Relaxed structures from a DFT study of the asymmetric 21.8° grain boundary (1 -5 3)/(1 -17 5) (Σ21) in CsCl-type RuAl

They can include metastable forms and reference structures, such as a clean host or a free molecule. Learned potentials proposed many of the starting structures, and made any amorphous part.

A form of the boundary (191 Al and 191 Ru atoms), relaxed in r2SCAN:
382
Lattice="11.1615 0 0.0063 5.5807 14.1498 -0.0047 -0.4541 5.9008 32.8012" pbc="T T T"
Al 0 0 0
Al 5.59 4.716 0.01
Ru 7.987 13.2 0.204
Ru 7.969 3.783 0.302
Ru 13.54 8.493 0.257
Al 10.367 2.858 0.527
Al 4.786 7.526 0.505
Al 10.365 12.264 0.499
Ru 1.611 1.893 0.712
Ru 7.182 6.594 0.782
Ru 12.746 11.317 0.781
Al 4.003 0.941 0.985
Al 9.571 5.689 1.04
Al 15.149 10.342 1.003
Ru 6.401 9.394 1.212
Ru 11.96 4.743 1.285
Ru 11.958 14.157 1.292
Al 3.206 3.769 1.475
Al 8.796 8.471 1.493
Al 14.33 13.2 1.546
Ru 5.568 12.249 1.706
Ru 5.591 2.834 1.793
Ru 11.166 7.56 1.785
Al 7.997 11.307 1.937
Al 13.558 6.622 2
Al 7.951 1.905 2.088
Ru 10.337 0.967 2.259
Ru 4.79 5.646 2.297
Ru 10.372 10.381 2.28
Al 7.189 14.16 2.416
Al 7.17 4.711 2.597
Al 12.741 9.438 2.563
Ru 9.579 3.782 2.831
Ru 3.972 8.47 2.767
Ru 9.571 13.232 2.773
Al 11.971 2.855 2.939
Al 6.384 7.515 3.043
Al 11.934 12.293 3.088
Ru 3.184 1.906 3.249
Ru 8.791 6.574 3.325
Ru 14.351 11.302 3.31
Al 5.633 10.305 3.398
Al 5.57 0.98 3.581
Al 11.149 5.672 3.579
Ru 2.422 4.726 3.737
Ru 8.006 9.425 3.722
Ru 13.555 14.154 3.849
Al 15.907 13.207 3.928
Al 4.799 3.772 4.088
Al 10.368 8.478 4.084
Ru 7.139 12.271 4.119
Ru 12.738 7.506 4.305
Ru 7.171 2.826 4.43
Al 9.544 11.396 4.532
Ru 0.696 0.967 4.634
Al 9.525 1.955 4.557
Al 3.995 6.574 4.575
Ru 11.91 10.421 4.847
Ru 6.398 5.63 4.883
Al 14.238 9.305 5.04
Al 8.706 14.24 4.997
Al 8.825 4.646 5.118
Ru 5.535 8.456 5.26
Al 2.356 2.883 5.376
Ru 11.07 13.355 5.432
Al 7.99 7.567 5.5
Ru 4.611 11.184 5.581
Al 13.374 12.278 5.566
Al 7.172 10.36 5.845
Al 12.765 5.558 5.883
Ru 4.723 1.983 5.995
Ru 10.373 6.592 5.971
Al 12.771 15.085 6.048
Al 6.252 13.088 6.192
Ru 9.563 9.572 6.326
Ru 3.974 4.689 6.507
Al 11.892 8.523 6.505
Ru 11.068 3.668 6.662
Al 6.405 3.838 6.701
Ru 8.55 12.412 6.736
Ru 15.638 14.883 6.739
Ru 3.071 7.413 6.995
Ru 7.183 15.287 7.004
Al 5.603 6.597 7.086
Al 10.947 11.591 7.121
Ru 8.261 5.627 7.371
Al 4.632 9.308 7.405
Ru 13.433 10.27 7.412
Ru 15.157 12.703 7.436
Ru 8.43 2.548 7.503
Ru 7.181 8.497 7.665
Al 9.499 14.564 7.737
Ru 6.122 11.236 7.901
Al 2.156 3.374 7.985
Al 11.638 5.815 8.177
Al 9.797 8.03 8.214
Ru 11.875 14.623 8.334
Al 8.59 10.636 8.511
Ru 4.587 2.98 8.563
Ru 12.968 12.434 8.616
Al 7.166 13.355 8.743
Al 11.02 1.844 8.763
Ru 3.075 5.556 8.818
Al 9.517 4.216 8.964
Ru 12.645 8.023 9
Ru 11.053 10.275 9.191
Al 7.676 6.804 9.375
Al 14.256 14.479 9.423
Ru 9.494 12.867 9.502
Al 6.182 9.36 9.648
Al 6.933 2.633 9.658
Al 4.516 11.684 9.68
Ru 7.868 15.555 9.675
Ru 11.823 3.951 9.844
Al 5.351 5.097 9.924
Ru 10.133 6.404 10.037
Al 3.753 7.692 10.082
Ru 8.593 8.915 10.301
Al 13.34 10.188 10.27
Ru 5.384 13.965 10.433
Ru 7.032 11.485 10.495
Al 10.235 15.165 10.492
Ru 9.36 2.367 10.609
Al 11.647 12.626 10.633
Al 3.035 3.6 10.721
Ru 7.75 4.817 10.78
Al 12.566 6.139 10.907
Ru 6.086 7.349 11.088
Al 10.972 8.577 11.12
Ru 4.52 9.849 11.331
Al 9.416 11.085 11.323
Ru 14.07 12.411 11.305
Al 7.808 13.679 11.439
Ru 12.574 14.891 11.42
Ru 5.365 3.226 11.616
Al 6.178 16.154 11.572
Al 10.156 4.512 11.784
Ru 3.759 5.775 11.811
Al 8.54 7.005 12.003
Ru 13.338 8.298 12.013
Al 6.981 9.545 12.218
Ru 11.746 10.757 12.237
Al 5.338 12.114 12.309
Ru 10.123 13.346 12.411
Al 14.943 14.587 12.391
Ru 8.587 15.851 12.51
Al 7.743 2.928 12.571
Ru 1.394 4.203 12.671
Al 6.148 5.414 12.769
Ru 10.957 6.703 12.871
Al 4.535 7.935 13.025
Ru 9.372 9.216 13.093
Al 14.094 10.526 13.171
Ru 7.764 11.765 13.245
Al 12.531 13.019 13.291
Ru 6.166 14.285 13.352
Al 10.98 15.53 13.419
Ru 10.147 2.619 13.511
Al 3.78 3.897 13.595
Ru 8.54 5.116 13.7
Al 2.187 6.397 13.781
Ru 6.949 7.632 13.913
Al 11.756 8.89 13.989
Ru 5.359 10.191 14.082
Al 10.149 11.431 14.151
Ru 14.923 12.714 14.207
Al 8.532 13.979 14.318
Ru 13.343 15.208 14.351
Al 6.96 16.476 14.444
Ru 6.156 3.561 14.538
Al 10.945 4.81 14.62
Ru 4.567 6.061 14.732
Al 9.355 7.31 14.812
Ru 2.968 8.599 14.902
Al 7.755 9.853 14.985
Ru 12.524 11.125 15.07
Al 6.151 12.407 15.143
Ru 10.934 13.647 15.222
Al 15.728 14.903 15.295
Ru 9.355 16.167 15.38
Al 8.55 3.243 15.466
Ru 2.177 4.509 15.558
Al 6.963 5.744 15.65
Ru 11.749 7.006 15.732
Al 5.361 8.279 15.818
Ru 10.146 9.531 15.912
Al 3.758 10.817 15.982
Ru 8.55 12.071 16.07
Al 13.33 13.33 16.141
Ru 6.953 14.601 16.234
Al 11.745 15.839 16.302
Ru 5.363 17.091 16.398
Al 4.562 4.193 16.502
Ru 9.353 5.431 16.571
Al 2.976 6.702 16.664
Ru 7.757 7.961 16.734
Al 12.548 9.215 16.823
Ru 6.161 10.501 16.893
Al 10.945 11.754 16.987
Ru 4.557 13.026 17.073
Al 9.343 14.289 17.155
Ru 14.13 15.523 17.247
Al 7.756 16.789 17.339
Ru 6.952 3.866 17.424
Al 0.579 5.129 17.509
Ru 5.373 6.385 17.583
Al 10.156 7.625 17.662
Ru 3.782 8.908 17.735
Al 8.551 10.179 17.82
Ru 13.338 11.434 17.903
Al 6.952 12.723 17.992
Ru 11.74 13.971 18.073
Al 5.361 15.222 18.185
Ru 10.151 16.471 18.267
Al 9.347 3.556 18.36
Ru 2.964 4.824 18.454
Al 7.774 6.053 18.487
Ru 1.384 7.318 18.598
Al 6.158 8.601 18.653
Ru 10.948 9.841 18.723
Al 4.551 11.142 18.816
Ru 9.358 12.4 18.892
Al 14.12 13.636 19.024
Ru 7.766 14.917 19.104
Al 12.526 16.135 19.21
Ru 6.16 17.413 19.293
Al 5.327 4.502 19.386
Ru 10.14 5.747 19.452
Al 3.776 7.013 19.513
Ru 8.543 8.267 19.56
Al 2.212 9.506 19.634
Ru 6.935 10.816 19.712
Al 11.772 12.098 19.78
Ru 5.35 13.329 19.934
Al 10.159 14.618 20.036
Ru 14.913 15.829 20.134
Al 8.564 17.105 20.234
Ru 7.719 4.181 20.295
Al 1.364 5.446 20.414
Ru 6.183 6.687 20.394
Al 10.968 7.918 20.496
Ru 4.561 9.275 20.568
Al 9.325 10.488 20.587
Ru 2.969 11.734 20.792
Al 7.766 13.027 20.802
Ru 12.548 14.257 20.993
Al 6.151 15.52 21.021
Al 10.128 3.878 21.233
Ru 10.941 16.806 21.189
Ru 3.732 5.142 21.385
Al 8.499 6.353 21.366
Ru 2.237 7.621 21.499
Al 6.89 8.947 21.482
Ru 11.786 10.183 21.474
Al 5.335 11.455 21.685
Ru 10.22 12.683 21.717
Al 3.741 13.894 21.898
Ru 8.556 15.215 22.025
Al 13.271 16.432 22.084
Al 4.659 7.406 22.172
Ru 6.947 17.665 22.196
Al 6.071 4.868 22.312
Ru 9.275 8.547 22.31
Ru 10.922 6.067 22.371
Al 2.967 9.845 22.535
Ru 7.714 11.117 22.503
Al 12.553 12.34 22.723
Ru 6.174 13.629 22.768
Al 10.956 14.935 22.881
Ru 4.483 16.082 22.96
Ru 8.439 4.477 23.13
Al 11.791 8.349 23.125
Al 9.373 17.4 23.146
Al 10.124 10.672 23.157
Ru 6.812 7.166 23.303
Al 2.051 5.554 23.381
Al 8.631 13.228 23.43
Ru 5.254 9.758 23.613
Ru 3.662 12.009 23.804
Al 6.789 15.816 23.84
Ru 13.232 14.476 23.987
Al 5.286 18.188 24.042
Al 9.14 6.677 24.062
Ru 3.338 7.599 24.189
Ru 11.719 17.053 24.242
Al 7.716 9.396 24.294
Ru 4.431 5.409 24.471
Al 6.51 12.002 24.591
Al 4.668 14.217 24.628
Al 14.15 16.658 24.82
Ru 10.185 8.796 24.904
Al 6.808 5.468 25.068
Ru 9.125 11.535 25.14
Ru 7.877 17.485 25.302
Ru 1.149 7.329 25.369
Ru 2.874 9.762 25.393
Al 11.674 10.725 25.399
Ru 8.045 14.405 25.434
Al 5.36 8.441 25.683
Al 10.703 13.435 25.719
Ru 9.124 4.746 25.8
Ru 13.235 12.619 25.81
Ru 0.668 5.149 26.065
Ru 7.757 7.621 26.069
Al 9.901 16.194 26.104
Ru 5.239 16.364 26.142
Al 4.415 11.509 26.3
Ru 12.333 15.343 26.298
Ru 6.743 10.46 26.479
Al 10.055 6.945 26.613
Al 3.536 4.947 26.756
Ru 5.934 13.44 26.834
Ru 11.584 18.05 26.81
Al 3.541 14.474 26.921
Al 9.134 9.672 26.96
Al 2.933 7.754 27.239
Ru 11.695 8.848 27.223
Al 8.317 12.465 27.305
Ru 5.237 6.677 27.373
Al 13.951 17.149 27.429
Ru 10.772 11.577 27.544
Al 7.482 15.387 27.687
Al 7.601 5.792 27.808
Al 2.068 10.727 27.765
Ru 9.908 14.402 27.921
Ru 4.397 9.611 27.958
Al 12.312 13.458 28.23
Al 6.781 18.077 28.248
Ru 15.61 19.065 28.171
Al 6.763 8.637 28.273
Ru 9.135 17.206 28.374
Ru 3.569 12.526 28.499
Ru 9.167 7.761 28.686
Al 5.939 11.555 28.721
Al 11.507 16.261 28.717
Al 0.4 6.825 28.877
Ru 2.752 5.878 28.955
Ru 8.3 10.607 29.083
Ru 13.885 15.307 29.068
Al 5.158 14.36 29.225
Al 10.737 19.053 29.224
Al 10.674 9.727 29.407
Ru 1.955 8.73 29.494
Ru 7.516 13.459 29.479
Ru 13.122 18.126 29.555
Al 4.373 7.74 29.717
Al 9.923 12.518 29.762
Al 4.335 17.177 29.866
Ru 6.735 6.8 30.031
Ru 12.335 11.562 30.038
Ru 6.728 16.251 29.973
Al 3.565 10.594 30.242
Al 9.137 15.322 30.208
Al 9.117 5.872 30.389
Ru 5.934 9.651 30.525
Ru 11.516 14.386 30.507
Ru 5.97 19.065 30.546
Al 8.356 18.127 30.717
Al 2.749 13.41 30.804
Al 8.31 8.725 30.868
Ru 5.14 12.472 31.02
Ru 10.715 17.198 31.012
Ru 10.739 7.783 31.099
Al 1.977 6.832 31.259
Al 7.511 11.562 31.311
Al 13.101 16.263 31.33
Ru 4.349 5.875 31.513
Ru 4.347 15.289 31.52
Ru 9.906 10.638 31.593
Al 1.157 9.691 31.802
Al 6.735 14.344 31.765
Al 12.303 19.091 31.82
Ru 3.56 8.715 32.023
Ru 9.125 13.439 32.023
Ru 14.695 18.139 32.093
Al 5.941 7.769 32.305
Al 11.521 12.506 32.3
Al 5.94 17.174 32.277
Ru 2.767 11.539 32.547
Ru 8.338 16.249 32.502
Ru 8.32 6.833 32.6
Al 10.716 15.316 32.795
